Relaxed surfaces of NiSi2 (Fm-3m)

Miller indices refer to the conventional cell with roughly a = 5.4 Å. A slab's termination, or an adsorbate's site, needn't be the most stable one. Unless it was free, the lattice is the bulk crystal's, which may come from another functional.

A (111) slab (4 Ni and 8 Si atoms), relaxed in r2SCAN:
12
Lattice="3.8068 0 0 -1.9034 3.2968 0 0 0 24.8589" pbc="T T F"
Si 1.903 1.099 7.097
Ni 0 0 7.807
Si 0 2.198 8.51
Si 0 0 10.088
Ni 0 2.198 10.873
Si 1.903 1.099 11.658
Si 0 2.198 13.201
Ni 1.903 1.099 13.986
Si 0 0 14.771
Si 1.903 1.099 16.349
Ni 0 0 17.051
Si 0 2.198 17.762

A (111) slab with Si2 beyond the crystal's formula (8 Ni and 18 Si atoms), relaxed in r2SCAN:
26
Lattice="3.8068 0 0 0 6.5936 0 0 0 27.9671" pbc="T T F"
Si 0 6.488 7.1
Si 1.903 1.052 8.393
Si 0 4.439 8.462
Ni 1.903 3.285 9.278
Ni 0 0.015 9.477
Si 0 2.222 10.039
Si 1.903 5.462 10.059
Si 1.903 3.286 11.584
Si 0 0.005 11.691
Ni 1.903 5.469 12.432
Ni 0 2.217 12.468
Si 1.903 1.087 13.178
Si 0 4.403 13.212
Si 0 2.209 14.79
Si 1.903 5.487 14.755
Ni 1.903 1.08 15.5
Ni 0 4.421 15.535
Si 1.903 3.292 16.276
Si 0 0.011 16.383
Si 1.903 1.075 17.928
Si 0 4.428 17.908
Ni 1.903 3.282 18.49
Ni 0 0.012 18.689
Si 1.903 5.452 19.505
Si 0 2.245 19.574
Si 1.903 3.403 20.867

A (111) slab with Si4 beyond the crystal's formula (3 Ni and 10 Si atoms), relaxed in r2SCAN:
13
Lattice="3.8068 0 0 -1.9034 3.2968 0 0 0 26.413" pbc="T T F"
Si 0 0 6.795
Si 0 2.198 7.715
Si 0 0 9.353
Ni 0 2.198 10.098
Si 1.903 1.099 10.878
Si 0 2.198 12.426
Ni 1.903 1.099 13.206
Si 0 0 13.987
Si 1.903 1.099 15.535
Ni 0 0 16.315
Si 0 2.198 17.06
Si 0 0 18.698
Si 0 2.198 19.618
